Relaxed point defects in Sr2SnO4 (Pbam)

Each is one defect in a periodic cell, named by the atoms that it adds and removes. Nearby atoms may have rearranged, and its site needn't be the most stable one. Unless it was free, the lattice is the bulk crystal's, which may come from another functional.

Sr in place of one Sn atom (O48Sn11Sr25, charge -1, atomic moments summing to 0.8 μB), loosely relaxed in r2SCAN:
84
Lattice="6.0883 -10.1003 0 6.0883 10.1003 0 6.0883 0 10.1146" pbc="T T T"
O 7.833 -4.55 0.004
Sr 5.66 -3.221 0.007
O 4.798 -0.512 0.023
O 7.382 0.509 0.023
Sr 6.52 3.218 0.007
O 4.346 4.548 0.004
O 8.32 -6.923 1.684
Sn 9.133 -5.051 1.684
O 3.829 -3.187 1.684
O 9.948 -3.18 1.684
O 6.88 -1.87 1.684
Sn 6.089 -0.001 1.683
Sr 12.178 -0.002 1.684
O 5.3 1.869 1.684
O 11.273 2.127 1.684
O 8.351 3.183 1.684
Sn 9.133 5.049 1.684
O 6.995 7.97 1.684
O 4.798 -0.511 3.345
O 7.382 0.509 3.344
Sr 6.524 -6.843 3.427
O 10.434 -5.552 3.364
O 7.834 -4.55 3.364
Sr 11.744 -3.259 3.427
Sr 5.66 -3.222 3.361
Sr 8.707 -1.83 3.383
Sr 3.473 1.827 3.383
Sr 9.55 1.804 3.43
Sr 6.52 3.219 3.361
O 10.439 4.566 3.381
O 7.828 5.531 3.381
Sr 8.719 8.294 3.43
O 10.726 -0.492 3.691
O 13.631 0.49 3.691
O 6.879 -1.88 5.03
Sn 6.091 -0.001 5.016
O 5.302 1.877 5.03
O 8.356 -6.901 5.08
Sn 9.134 -5.052 5.067
O 9.911 -3.203 5.08
O 12.955 -1.903 5.112
Sn 12.179 -0.002 5.129
O 11.403 1.9 5.112
O 8.349 3.184 5.062
Sn 9.133 5.049 5.061
O 9.919 6.913 5.062
O 4.793 -0.501 6.641
O 7.388 0.498 6.641
Sr 9.556 -8.307 6.722
O 10.44 -5.547 6.747
O 7.828 -4.555 6.747
Sr 8.713 -1.796 6.722
Sr 6.513 3.228 6.715
O 10.44 4.553 6.736
O 7.828 5.545 6.736
Sr 11.756 6.87 6.715
Sr 11.756 -3.231 6.767
Sr 14.801 -1.796 6.76
O 10.881 -0.501 6.84
O 13.475 0.498 6.841
Sr 9.556 1.793 6.76
Sr 12.601 3.228 6.767
O 11.402 -8.2 8.37
Sn 9.134 -5.052 8.423
O 9.919 -3.187 8.421
O 6.866 -1.903 8.37
Sn 6.091 -0.001 8.352
O 8.357 3.2 8.402
O 14.438 3.184 8.421
Sn 9.133 5.049 8.417
O 9.911 6.898 8.403
O 12.966 -1.88 8.452
Sn 12.178 -0.001 8.466
O 11.39 1.878 8.452
O 16.815 -0.492 9.79
O 7.542 0.49 9.791
Sr 12.613 -6.843 10.055
O 10.439 -5.534 10.102
Sr 8.719 -1.807 10.052
Sr 14.796 -1.83 10.1
Sr 9.561 1.827 10.1
Sr 15.638 1.804 10.053
O 13.916 5.531 10.102
Sr 11.743 6.841 10.055

Sn in place of one O atom (O47Sn13Sr24, charge +2), loosely relaxed in r2SCAN:
84
Lattice="6.0883 -10.1003 0 6.0883 10.1003 0 6.0883 0 10.1146" pbc="T T T"
Sr 6.606 -6.923 0.019
O 4.312 -5.615 0.04
O 7.813 -4.583 0.028
O 1.317 0.473 0.024
O 4.354 4.545 0.023
Sr 5.61 6.844 0.024
O 7.835 5.51 0.062
O 8.442 -6.963 1.686
Sn 9.129 -5.054 1.686
O 3.945 -3.164 1.687
O 9.808 -3.14 1.687
Sn 5.415 -0.755 1.688
Sn 12.173 -0.016 1.686
Sn 7.691 0.8 1.687
O 5.677 1.446 1.687
O 11.443 1.871 1.686
O 8.228 2.996 1.687
Sn 9.127 5.023 1.686
O 6.814 8.193 1.687
O 10.442 -5.556 3.349
O 7.814 -4.582 3.344
Sr 11.699 -3.257 3.348
O 13.494 0.474 3.347
O 10.399 4.484 3.333
O 7.834 5.51 3.31
Sr 6.606 -6.923 3.353
O 10.896 -0.501 3.387
Sr 3.489 1.768 3.393
Sr 8.595 8.181 3.385
Sr 5.626 -3.447 3.504
Sr 8.744 -1.761 3.451
O 4.543 -0.545 3.507
Sr 9.752 1.94 3.492
Sr 6.485 3.253 3.476
O 7.569 0.62 3.866
Sn 9.129 -5.068 5.049
O 9.884 -3.193 5.037
O 6.803 -1.89 5.016
O 12.928 -1.934 5.046
Sn 12.194 -0.035 5.012
O 8.378 -6.942 5.051
O 5.258 1.844 5.101
O 11.468 1.864 5.091
O 8.316 3.213 5.091
Sn 9.091 5.043 5.119
O 9.885 6.875 5.064
Sn 6.099 0.006 5.203
O 13.483 0.435 6.628
O 10.425 -5.543 6.733
O 7.804 -4.544 6.704
Sr 11.717 -3.227 6.712
Sr 14.764 -1.837 6.736
O 10.871 -0.536 6.689
Sr 9.518 1.757 6.723
Sr 12.583 3.244 6.709
Sr 9.519 -8.342 6.765
Sr 8.675 -1.836 6.75
O 4.78 -0.535 6.799
Sr 6.494 3.243 6.779
O 10.425 4.557 6.754
O 7.804 5.556 6.784
Sr 11.717 6.874 6.776
O 7.393 0.435 6.858
Sn 12.191 0.007 8.281
O 11.467 -8.236 8.396
Sn 9.092 -5.056 8.368
O 9.886 -3.225 8.422
O 6.84 -1.934 8.441
O 11.346 1.842 8.387
O 8.379 3.158 8.436
O 14.405 3.214 8.397
Sn 9.13 5.032 8.438
O 9.883 6.907 8.45
O 12.89 -1.89 8.472
Sn 6.106 -0.035 8.473
O 13.657 0.619 9.621
Sr 11.713 -3.444 9.985
Sr 14.832 -1.76 10.037
O 10.626 -0.547 9.99
Sr 15.84 1.941 9.997
Sr 12.573 3.254 10.012
Sr 8.594 -1.921 10.103
O 16.984 -0.502 10.099
Sr 9.577 1.766 10.096

Sn in place of one O atom (O47Sn13Sr24, charge +4), loosely relaxed in r2SCAN:
84
Lattice="6.0883 -10.1003 0 6.0883 10.1003 0 6.0883 0 10.1146" pbc="T T T"
Sr 2.71 -1.887 0.018
O 4.787 -0.455 0.024
O 7.419 0.485 0.008
Sr 3.726 1.976 0.049
Sr 6.482 -6.716 0.061
Sr 8.56 -1.922 0.09
Sr 9.557 1.821 0.051
Sr 5.717 6.748 0.098
O 10.655 -0.545 0.29
O 8.354 -6.907 1.628
O 11.491 1.824 1.635
O 6.896 8.351 1.605
Sn 9.147 -5.055 1.735
O 3.839 -3.184 1.694
O 9.96 -3.225 1.687
O 6.821 -1.889 1.717
Sn 6.104 0.008 1.679
O 5.39 1.909 1.711
O 8.403 3.186 1.691
Sn 9.161 5.053 1.695
Sn 12.024 -0.057 1.979
O 4.792 -0.471 3.343
O 7.422 0.491 3.325
Sr 6.555 -6.869 3.385
O 10.453 -5.573 3.358
O 7.843 -4.559 3.364
Sr 11.759 -3.262 3.403
Sr 5.666 -3.237 3.361
Sr 8.684 -1.848 3.376
O 13.461 0.483 3.419
Sr 3.494 1.813 3.364
Sr 9.548 1.839 3.406
Sr 6.543 3.246 3.353
O 10.462 4.541 3.37
O 7.845 5.574 3.357
Sr 8.737 8.303 3.381
O 10.795 -0.502 3.518
Sn 6.121 0.019 4.94
O 12.918 -1.879 5.025
O 11.475 1.893 5.034
Sn 9.152 5.073 5.005
O 8.388 -6.926 5.052
Sn 9.159 -5.065 5.054
O 9.935 -3.208 5.054
O 6.859 -1.845 5.092
O 5.339 1.865 5.059
O 8.37 3.242 5.075
O 9.946 6.897 5.068
Sn 12.212 0.012 5.162
O 4.573 -0.517 6.522
O 7.612 0.603 6.482
Sr 6.513 3.289 6.641
Sr 9.574 -8.267 6.699
Sr 14.656 -1.913 6.678
Sr 8.772 -1.817 6.676
Sr 9.757 1.927 6.668
Sr 11.811 6.756 6.652
O 10.471 -5.566 6.759
O 7.864 -4.566 6.754
Sr 11.731 -3.24 6.763
O 10.899 -0.464 6.778
O 13.524 0.488 6.776
Sr 12.695 3.234 6.761
O 7.887 5.581 6.837
O 10.439 4.583 6.855
Sn 9.167 -5.056 8.421
O 9.9 -3.172 8.417
O 12.934 -1.877 8.44
O 11.481 1.906 8.429
O 8.228 3.05 8.423
O 14.537 3.155 8.436
Sn 9.099 4.953 8.42
O 10.21 7.46 8.444
O 11.634 -8.767 8.49
O 6.83 -1.516 8.454
Sn 12.202 0.009 8.459
Sn 7.516 0.681 8.489
Sn 11.071 9.342 8.452
O 13.978 -4.526 10.024
O 10.437 4.574 9.996
O 10.459 -5.54 10.107
Sr 11.733 -3.223 10.108
Sr 12.718 3.24 10.102
O 13.954 5.556 10.104

Sn in place of one O atom (O47Sn13Sr24, charge +6), loosely relaxed in r2SCAN:
84
Lattice="6.0883 -10.1003 0 6.0883 10.1003 0 6.0883 0 10.1146" pbc="T T T"
Sr 6.431 -6.862 0.008
O 4.367 -5.575 0.009
Sr 9.46 1.821 0.144
Sr 8.484 -1.942 0.156
Sr 5.76 6.614 0.274
O 10.537 -0.631 0.537
Sn 6.034 0.034 1.545
O 8.336 -6.974 1.592
O 6.891 8.371 1.595
O 9.945 -3.314 1.708
O 3.825 -3.187 1.68
O 6.731 -1.864 1.72
O 11.465 1.802 1.678
O 5.274 1.915 1.667
Sn 9.15 5.052 1.686
Sn 9.158 -5.146 1.763
O 8.342 3.215 1.75
Sn 12.016 -0.06 2.064
O 7.419 0.551 3.099
O 7.866 -4.611 3.35
Sr 5.691 -3.345 3.303
Sr 8.748 -1.872 3.336
Sr 6.552 -6.879 3.391
O 10.469 -5.655 3.4
O 4.762 -0.358 3.355
O 13.481 0.499 3.437
Sr 3.455 1.834 3.361
Sr 6.556 3.194 3.383
O 10.464 4.525 3.369
O 7.854 5.593 3.388
Sr 8.751 8.306 3.363
Sr 11.782 -3.266 3.461
Sr 9.557 1.841 3.471
O 10.821 -0.523 3.608
Sn 6.294 -0.091 4.653
O 9.953 -3.22 5.039
O 6.877 -1.962 4.957
O 12.992 -1.854 5.048
Sn 9.22 5.119 4.974
O 8.409 -6.931 5.077
Sn 9.148 -5.06 5.075
O 11.493 1.903 5.062
O 8.377 3.324 5.139
O 10 6.944 5.061
Sn 12.238 0.027 5.187
O 5.738 1.693 5.591
O 7.982 0.318 5.956
Sr 11.847 6.848 6.63
Sr 8.804 -1.87 6.677
Sr 14.753 -1.788 6.688
Sr 9.762 1.912 6.685
Sr 6.59 3.845 6.66
Sr 9.565 -8.252 6.774
O 10.428 -5.546 6.769
O 7.858 -4.519 6.765
Sr 11.732 -3.074 6.787
O 4.858 -0.603 6.81
O 10.95 -0.508 6.799
O 13.552 0.507 6.783
Sr 12.688 3.284 6.774
O 10.46 4.646 6.902
O 8.003 5.774 6.927
Sn 6.734 0.874 7.38
O 7.808 2.335 8.234
Sn 9.156 -5.06 8.438
O 9.904 -3.18 8.443
Sn 12.217 0.021 8.43
O 11.458 1.904 8.422
O 12.991 -1.857 8.458
O 7.007 -0.943 8.517
O 14.508 3.163 8.458
Sn 9.314 5.344 8.46
O 10.287 7.326 8.582
O 11.307 -8.782 8.655
Sn 11.106 9.311 8.789
O 13.995 -4.594 9.96
Sr 9.663 1.89 10.033
O 10.427 4.518 9.992
Sr 11.712 -3.289 10.094
Sr 8.786 -1.854 10.106
O 10.804 -0.435 10.072
O 13.46 0.493 10.087
Sr 12.66 3.216 10.103
O 13.961 5.556 10.102

Sn in place of one O atom (O47Sn13Sr24, charge -2), loosely relaxed in r2SCAN:
84
Lattice="6.0883 -10.1003 0 6.0883 10.1003 0 6.0883 0 10.1146" pbc="T T T"
Sr 6.448 -6.846 0.018
O 4.349 -5.519 0.028
Sr 5.715 -3.245 0.014
Sr 8.679 -1.853 0.011
O 4.815 -0.517 0.007
Sr 3.537 1.847 0.015
Sr 6.525 3.267 0.01
O 7.876 5.552 0.034
Sr 5.721 6.905 0.029
Sr 2.746 -1.976 0.087
Sr 9.484 1.898 0.12
O 10.596 -0.471 0.623
Sn 6.116 0.011 1.63
O 8.348 -6.919 1.669
Sn 9.152 -5.068 1.686
O 9.958 -3.235 1.684
O 6.906 -1.879 1.683
Sn 12.352 0.085 1.693
O 5.329 1.903 1.668
O 8.32 3.225 1.741
Sn 9.165 5.05 1.742
O 6.974 8.1 1.737
O 3.918 -3.221 1.754
O 11.344 2.044 1.755
O 4.827 -0.489 3.218
O 7.854 -4.559 3.346
Sr 8.82 -1.742 3.293
O 7.426 0.518 3.254
Sr 6.532 -6.872 3.398
O 10.452 -5.573 3.358
Sr 5.726 -3.236 3.383
Sr 11.818 -3.209 3.372
Sr 3.506 1.826 3.361
Sr 9.608 1.793 3.412
Sr 6.536 3.246 3.381
O 10.462 4.545 3.414
O 7.859 5.545 3.414
Sr 8.755 8.334 3.438
O 11.003 -0.458 3.48
O 13.625 0.53 3.674
Sn 6.118 0.001 4.9
O 8.347 -6.87 5.04
Sn 9.161 -5.034 5.027
O 9.981 -3.195 5
O 6.958 -1.883 4.969
O 5.342 1.908 5.002
O 12.99 -1.901 5.102
Sn 12.229 0.012 5.121
O 11.414 1.903 5.104
O 8.363 3.197 5.078
Sn 9.162 5.042 5.076
O 9.959 6.883 5.072
O 4.612 -0.525 6.179
O 7.567 0.486 6.346
Sr 8.823 -1.884 6.646
Sr 9.496 -8.232 6.653
O 10.452 -5.541 6.709
O 7.868 -4.532 6.708
Sr 11.801 -3.258 6.737
Sr 14.779 -1.83 6.747
Sr 9.615 1.826 6.745
Sr 6.497 3.18 6.741
Sr 12.603 3.263 6.75
Sr 11.81 6.944 6.722
O 10.919 -0.507 6.765
O 13.457 0.531 6.806
O 10.459 4.551 6.776
O 7.849 5.535 6.776
O 11.175 -8.055 8.441
Sn 9.156 -5.053 8.425
O 10.012 -3.231 8.422
O 7.158 -2.06 8.427
O 12.944 -1.886 8.439
Sn 12.186 0.003 8.438
O 8.329 3.175 8.447
O 14.399 3.226 8.427
Sn 9.154 5.042 8.432
O 9.981 6.902 8.436
Sn 16.916 -0.131 8.489
Sn 7.365 0.091 8.492
O 11.413 1.893 8.452
O 13.933 -4.558 10.105
O 13.446 0.532 10.111
O 10.447 4.528 10.103

Sn in place of one O atom (O47Sn13Sr24, charge -4), loosely relaxed in r2SCAN:
84
Lattice="6.0883 -10.1003 0 6.0883 10.1003 0 6.0883 0 10.1146" pbc="T T T"
Sr 5.685 -3.199 0.02
Sr 2.623 -1.969 0.008
Sr 8.703 -1.884 0.009
O 4.83 -0.517 0.004
Sr 3.603 1.983 0.043
Sr 6.571 3.254 0.027
O 7.883 5.536 0.019
Sr 6.454 -6.775 0.053
Sr 9.505 1.85 0.084
Sr 5.672 6.815 0.056
O 7.673 -4.528 0.367
O 4.622 4.543 0.493
O 10.594 -0.454 0.623
Sn 6.125 0.009 1.628
O 8.368 -6.941 1.735
O 3.883 -3.178 1.704
O 6.929 -1.85 1.687
Sn 12.339 0.089 1.665
O 5.361 1.882 1.696
O 8.349 3.208 1.721
Sn 9.164 5.062 1.679
O 6.932 8.105 1.733
Sn 9.15 -5.039 1.767
O 9.911 -3.158 1.77
O 11.355 2.055 1.753
O 4.841 -0.483 3.22
O 7.445 0.521 3.248
Sr 5.732 -3.236 3.336
Sr 6.523 3.29 3.347
O 10.467 4.573 3.307
O 7.85 5.549 3.321
Sr 6.547 -6.845 3.406
Sr 11.794 -3.216 3.385
Sr 8.819 -1.711 3.352
Sr 3.518 1.831 3.392
Sr 9.607 1.803 3.385
Sr 8.754 8.369 3.384
O 10.459 -5.541 3.497
O 7.85 -4.56 3.468
O 11.017 -0.441 3.476
O 13.673 0.533 3.714
Sn 6.138 0.006 4.901
O 6.936 -1.895 4.955
O 5.368 1.921 5
O 8.375 3.207 5.028
Sn 9.165 5.074 4.953
O 9.921 6.944 4.978
O 8.365 -6.89 5.079
Sn 9.167 -5.024 5.076
O 9.963 -3.146 5.065
O 12.999 -1.896 5.091
Sn 12.246 0.015 5.116
O 11.434 1.901 5.078
O 4.619 -0.503 6.163
O 7.64 0.475 6.285
O 10.587 4.604 6.459
O 7.82 5.547 6.577
Sr 9.503 -8.296 6.679
O 10.462 -5.521 6.748
O 7.878 -4.55 6.726
Sr 11.784 -3.23 6.735
Sr 8.719 -1.869 6.728
Sr 14.807 -1.807 6.73
Sr 9.642 1.842 6.696
Sr 6.473 3.194 6.726
Sr 12.63 3.264 6.734
Sr 11.79 6.905 6.671
O 10.926 -0.507 6.753
O 13.456 0.529 6.828
Sn 9.209 4.993 8.243
O 11.102 -8.068 8.435
Sn 9.159 -5.055 8.422
O 9.989 -3.216 8.42
O 6.948 -2.207 8.427
O 12.962 -1.886 8.431
Sn 12.169 0.005 8.438
O 11.41 1.926 8.435
O 14.399 3.222 8.418
O 9.965 6.886 8.394
Sn 17.093 -0.201 8.494
Sn 7.534 0.344 8.523
O 7.922 2.424 8.48
O 10.431 -5.507 10.112
O 13.45 0.537 10.088

Sn in place of one O atom (O47Sn13Sr24, charge +3, atomic moments summing to 0.7 μB), loosely relaxed in r2SCAN:
84
Lattice="6.0883 -10.1003 0 6.0883 10.1003 0 6.0883 0 10.1146" pbc="T T T"
Sr 6.513 -6.716 0.038
Sr 2.702 -1.902 0.018
O 4.776 -0.456 0.016
O 7.4 0.489 0.019
Sr 3.701 1.995 0.016
Sr 8.565 -1.918 0.089
Sr 9.567 1.792 0.05
Sr 5.711 6.8 0.098
O 10.709 -0.608 0.421
O 8.358 -6.916 1.64
O 11.51 1.826 1.641
O 6.945 8.343 1.649
Sn 9.164 -5.062 1.722
O 3.845 -3.181 1.692
O 9.972 -3.227 1.707
O 6.822 -1.884 1.71
Sn 6.1 0.015 1.672
O 5.376 1.916 1.696
O 8.41 3.184 1.681
Sn 9.166 5.052 1.696
Sn 12.03 -0.07 1.998
O 4.799 -0.464 3.312
O 7.425 0.503 3.316
Sr 6.56 -6.878 3.389
O 10.461 -5.577 3.374
O 7.853 -4.57 3.365
Sr 11.778 -3.272 3.406
Sr 5.685 -3.247 3.356
Sr 8.705 -1.838 3.354
O 13.463 0.494 3.441
Sr 3.508 1.821 3.365
Sr 9.561 1.848 3.408
Sr 6.548 3.234 3.35
O 10.47 4.536 3.356
O 7.853 5.561 3.354
Sr 8.757 8.313 3.4
O 10.804 -0.492 3.557
Sn 6.124 0.004 4.933
O 6.905 -1.858 5.049
O 12.916 -1.874 5.031
Sn 9.165 5.066 5.019
O 9.955 6.894 5.047
O 8.393 -6.927 5.063
Sn 9.162 -5.065 5.052
O 9.942 -3.205 5.053
O 5.354 1.868 5.059
O 11.462 1.903 5.052
O 8.372 3.234 5.065
Sn 12.199 0.017 5.176
O 4.637 -0.597 6.385
O 7.613 0.579 6.474
Sr 11.806 6.808 6.647
Sr 9.579 -8.296 6.7
Sr 14.657 -1.912 6.675
Sr 8.769 -1.826 6.67
Sr 9.733 1.948 6.701
Sr 6.538 3.292 6.664
O 10.479 -5.559 6.76
O 7.866 -4.551 6.756
Sr 11.737 -3.236 6.764
O 10.886 -0.464 6.791
O 13.51 0.491 6.769
Sr 12.689 3.249 6.76
O 10.46 4.586 6.804
O 7.889 5.598 6.797
Sn 9.171 -5.059 8.42
O 9.897 -3.169 8.415
O 12.927 -1.878 8.441
O 11.493 1.913 8.431
O 8.284 3.149 8.425
O 14.541 3.155 8.436
Sn 9.162 5.068 8.42
O 10.101 7.154 8.439
Sn 10.839 9.414 8.444
O 11.633 -8.69 8.472
O 6.644 -1.469 8.457
Sn 12.202 0.012 8.459
Sn 7.422 0.586 8.484
O 10.458 4.575 10.047
O 10.469 -5.535 10.103
O 13.982 -4.509 10.066
Sr 11.739 -3.222 10.107
Sr 12.713 3.252 10.107
O 13.956 5.569 10.101

Sn in place of one O atom (O47Sn13Sr24, charge +1, atomic moments summing to 0.7 μB), loosely relaxed in r2SCAN:
84
Lattice="6.0883 -10.1003 0 6.0883 10.1003 0 6.0883 0 10.1146" pbc="T T T"
Sr 6.586 -6.913 0.019
O 4.329 -5.607 0.019
O 7.815 -4.566 0.026
O 10.895 -0.511 0.004
O 1.311 0.481 0.026
O 4.354 4.546 0.021
O 7.831 5.51 0.037
Sr 5.634 6.84 0.027
O 8.43 -6.958 1.686
Sn 9.131 -5.057 1.686
O 3.922 -3.222 1.686
O 9.819 -3.147 1.687
Sn 5.08 -0.659 1.687
Sn 12.179 -0.019 1.686
Sn 7.536 0.564 1.686
O 5.608 1.491 1.687
O 11.441 1.869 1.686
O 8.25 3.047 1.687
Sn 9.115 4.998 1.686
O 6.831 8.193 1.686
O 7.815 -4.566 3.347
Sr 11.722 -3.26 3.346
O 13.487 0.481 3.346
O 7.832 5.51 3.336
Sr 6.586 -6.914 3.354
O 10.443 -5.555 3.352
O 10.896 -0.511 3.369
Sr 3.489 1.777 3.416
O 10.417 4.493 3.354
Sr 8.621 8.199 3.387
Sr 5.631 -3.381 3.489
Sr 8.76 -1.783 3.475
Sr 9.707 1.907 3.453
Sr 6.497 3.232 3.47
O 4.58 -0.526 3.795
O 7.556 0.607 3.88
O 9.907 -3.201 5.045
O 12.942 -1.928 5.029
Sn 12.192 -0.028 5
O 8.374 -6.936 5.05
Sn 9.135 -5.068 5.059
O 6.85 -1.902 5.061
O 5.281 1.877 5.135
O 11.45 1.87 5.062
O 8.325 3.207 5.091
Sn 9.111 5.036 5.101
O 9.91 6.866 5.067
Sn 6.084 -0.005 5.225
O 10.873 -0.532 6.622
O 13.488 0.446 6.609
O 10.433 -5.546 6.733
O 7.818 -4.551 6.713
Sr 11.743 -3.23 6.705
Sr 14.786 -1.829 6.712
Sr 9.532 1.764 6.71
Sr 12.586 3.238 6.701
Sr 9.532 -8.335 6.777
Sr 8.698 -1.829 6.776
Sr 6.497 3.239 6.787
O 10.433 4.555 6.754
O 7.819 5.549 6.774
Sr 11.743 6.87 6.782
O 4.786 -0.532 6.865
O 7.399 0.446 6.878
Sn 12.171 -0.004 8.262
O 11.45 -8.231 8.425
Sn 9.111 -5.064 8.387
O 9.911 -3.234 8.42
O 12.938 -1.901 8.426
O 11.369 1.877 8.354
O 8.374 3.164 8.437
O 14.413 3.207 8.397
Sn 9.136 5.032 8.429
O 9.907 6.9 8.442
O 6.854 -1.929 8.459
Sn 6.104 -0.029 8.488
O 13.643 0.607 9.607
O 10.669 -0.526 9.694
Sr 11.719 -3.381 9.998
Sr 14.848 -1.783 10.012
Sr 15.794 1.909 10.035
Sr 12.585 3.232 10.018
Sr 8.621 -1.902 10.1
Sr 9.577 1.777 10.072

Sn in place of one O atom (O47Sn13Sr24, charge +5, atomic moments summing to 0.7 μB), loosely relaxed in r2SCAN:
84
Lattice="6.0883 -10.1003 0 6.0883 10.1003 0 6.0883 0 10.1146" pbc="T T T"
Sr 2.717 -1.896 0.034
O 4.761 -0.45 0.011
O 7.407 0.481 0.005
Sr 6.45 -6.703 0.085
Sr 8.559 -1.926 0.087
Sr 9.538 1.821 0.065
Sr 3.734 1.939 0.066
Sr 5.713 6.721 0.13
O 10.636 -0.529 0.305
O 8.353 -6.925 1.623
O 11.495 1.819 1.64
O 6.886 8.354 1.601
O 3.839 -3.191 1.7
O 9.947 -3.247 1.682
O 6.811 -1.9 1.706
Sn 6.105 0.001 1.664
O 5.389 1.902 1.712
O 8.4 3.185 1.697
Sn 9.155 5.051 1.69
Sn 9.146 -5.078 1.755
Sn 12.014 -0.061 2.002
O 4.787 -0.48 3.331
O 7.412 0.483 3.308
Sr 6.542 3.247 3.34
Sr 6.556 -6.862 3.39
O 10.449 -5.583 3.368
O 7.843 -4.561 3.365
Sr 11.752 -3.263 3.415
Sr 5.663 -3.249 3.356
Sr 8.68 -1.849 3.368
O 13.463 0.472 3.422
Sr 3.49 1.803 3.375
Sr 9.544 1.822 3.407
O 10.458 4.536 3.367
O 7.843 5.58 3.357
Sr 8.729 8.299 3.385
O 10.794 -0.518 3.537
Sn 6.109 0.011 4.903
O 12.929 -1.889 5.041
O 11.502 1.889 5.021
Sn 9.153 5.07 4.981
O 8.392 -6.925 5.055
Sn 9.154 -5.063 5.063
O 9.93 -3.209 5.051
O 6.851 -1.842 5.099
O 5.349 1.86 5.065
O 8.372 3.248 5.073
O 9.94 6.889 5.083
Sn 12.222 0.003 5.166
O 7.678 0.625 6.383
O 4.601 -0.504 6.561
Sr 9.809 1.944 6.635
Sr 6.49 3.357 6.6
Sr 11.805 6.749 6.642
Sr 9.571 -8.27 6.701
Sr 14.672 -1.901 6.694
Sr 8.791 -1.813 6.663
O 10.459 -5.559 6.761
O 7.855 -4.553 6.76
Sr 11.727 -3.233 6.772
O 10.905 -0.462 6.782
O 13.527 0.487 6.779
Sr 12.715 3.239 6.768
O 10.43 4.559 6.877
O 7.89 5.551 6.878
Sn 7.464 0.797 8.328
Sn 9.157 -5.05 8.421
O 9.889 -3.165 8.416
O 12.937 -1.882 8.443
O 11.477 1.904 8.433
O 8.174 2.893 8.427
O 14.542 3.155 8.438
Sn 9.11 4.924 8.429
O 11.634 -8.711 8.51
O 6.925 -1.29 8.512
Sn 12.204 0.006 8.455
O 10.285 7.474 8.46
Sn 11.079 9.365 8.49
O 13.979 -4.562 9.996
O 10.425 4.535 9.99
O 10.444 -5.54 10.107
Sr 11.726 -3.236 10.1
Sr 12.718 3.24 10.098
O 13.947 5.564 10.1

Sn in place of one O atom (O47Sn13Sr24, charge -1, atomic moments summing to 0.6 μB), loosely relaxed in r2SCAN:
84
Lattice="6.0883 -10.1003 0 6.0883 10.1003 0 6.0883 0 10.1146" pbc="T T T"
Sr 6.467 -6.84 0
O 4.356 -5.532 0.035
Sr 5.724 -3.249 0.014
Sr 8.671 -1.862 0.016
O 4.811 -0.499 0.005
O 7.362 0.536 0.005
Sr 6.54 3.27 0.012
O 7.881 5.567 0.046
Sr 5.731 6.917 0.011
Sr 2.774 -1.975 0.062
Sr 9.491 1.898 0.108
O 10.569 -0.473 0.665
Sn 6.114 0.016 1.638
O 8.352 -6.933 1.658
Sn 9.162 -5.075 1.678
O 9.978 -3.241 1.68
O 6.893 -1.874 1.683
O 5.33 1.907 1.675
O 11.414 1.97 1.748
O 8.338 3.22 1.741
Sn 9.169 5.052 1.737
O 6.965 8.232 1.717
O 3.913 -3.213 1.752
Sn 12.178 0.027 1.863
O 4.821 -0.48 3.232
O 7.862 -4.555 3.339
Sr 8.787 -1.773 3.294
O 7.422 0.516 3.279
Sr 6.54 -6.858 3.393
O 10.455 -5.58 3.352
Sr 5.724 -3.236 3.381
Sr 11.814 -3.227 3.366
Sr 3.504 1.819 3.36
Sr 9.58 1.817 3.416
Sr 6.535 3.248 3.378
O 10.462 4.531 3.401
O 7.861 5.565 3.398
Sr 8.776 8.326 3.44
O 10.937 -0.475 3.534
O 13.536 0.525 3.547
Sn 6.115 0.004 4.918
O 8.345 -6.882 5.026
Sn 9.167 -5.044 5.022
O 9.994 -3.206 4.993
O 6.952 -1.873 4.983
O 5.345 1.906 5.004
O 12.987 -1.88 5.078
Sn 12.222 0.017 5.148
O 11.415 1.898 5.089
O 8.366 3.199 5.075
Sn 9.164 5.044 5.073
O 9.967 6.882 5.066
O 4.603 -0.514 6.201
O 7.551 0.49 6.42
Sr 8.836 -1.886 6.639
Sr 9.505 -8.207 6.656
O 10.452 -5.553 6.707
O 7.878 -4.537 6.7
Sr 11.805 -3.265 6.732
Sr 14.773 -1.847 6.743
Sr 9.618 1.834 6.75
Sr 6.505 3.185 6.735
Sr 12.611 3.265 6.747
Sr 11.821 6.935 6.721
O 10.919 -0.495 6.776
O 13.466 0.532 6.781
O 10.463 4.551 6.767
O 7.861 5.545 6.769
O 11.205 -8.087 8.436
Sn 9.162 -5.051 8.421
O 10.028 -3.237 8.418
O 7.196 -2.066 8.415
O 12.944 -1.88 8.434
Sn 12.2 0.01 8.448
O 11.43 1.899 8.443
O 8.337 3.182 8.441
O 14.408 3.23 8.431
Sn 9.165 5.047 8.427
O 9.998 6.908 8.435
Sn 16.884 -0.152 8.467
Sn 7.305 0.075 8.514
O 13.944 -4.557 10.104
Sr 9.654 1.868 10.111
O 10.459 4.53 10.098
